Relaxed surfaces of PdAg3 (Pmm2)

Miller indices refer to the conventional cell with roughly a = 2.9 Å, b = 4.7 Å, c = 4.9 Å. A slab's termination, or an adsorbate's site, needn't be the most stable one. Unless it was free, the lattice is the bulk crystal's, which may come from another functional.

A (001) slab (6 Ag and 2 Pd atoms), relaxed in RPBE with the first 4 atoms held:
8
Lattice="2.9594 0 0 0 4.7988 0 0 0 22.7373" pbc="T T F"
Ag 1.48 2.399 5.968
Pd 0 0 6.761
Ag 0 2.399 8.427
Ag 1.48 0 9.261
Ag 1.48 2.399 10.986
Pd 0 0 11.754
Ag 0 2.399 13.512
Ag 1.48 0 14.192

A (001) slab with H added as an adsorbate (12 Ag, 1 H and 4 Pd atoms), relaxed in RPBE with the first 8 atoms held:
17
Lattice="2.9594 4.7988 0 -2.9594 4.7988 0 0 0 22.7373" pbc="T T F"
Ag -1.48 4.799 6.031
Ag 1.48 4.799 6.031
Ag 0 2.399 6.73
Ag 0 7.198 6.73
Pd 0 0 8.468
Pd 0 4.799 8.468
Ag -1.48 2.399 9.261
Ag 1.48 2.399 9.261
Ag -1.48 4.799 10.979
Ag 1.48 4.799 10.97
Ag 0 2.399 11.801
Ag 0 7.198 11.801
Pd -2.928 4.799 13.515
Pd -0.031 4.799 13.515
Ag 1.48 2.415 14.265
Ag 1.48 7.182 14.265
H 1.48 4.799 14.402

A (001) slab with H added as an adsorbate (12 Ag, 1 H and 4 Pd atoms), relaxed in RPBE with the first 8 atoms held:
17
Lattice="2.9594 4.7988 0 -2.9594 4.7988 0 0 0 22.7373" pbc="T T F"
Ag -1.48 4.799 6.031
Ag 1.48 4.799 6.031
Ag 0 2.399 6.73
Ag 0 7.198 6.73
Pd 0 0 8.468
Pd 0 4.799 8.468
Ag -1.48 2.399 9.261
Ag 1.48 2.399 9.261
Ag -1.481 4.795 10.97
Ag 1.481 4.795 10.97
Ag 0 2.407 11.798
Ag 0 7.209 11.823
Pd 0 4.791 13.456
Pd 0 9.587 13.535
Ag -1.476 7.193 14.298
Ag 1.476 7.193 14.298
H 0 1.062 14.822
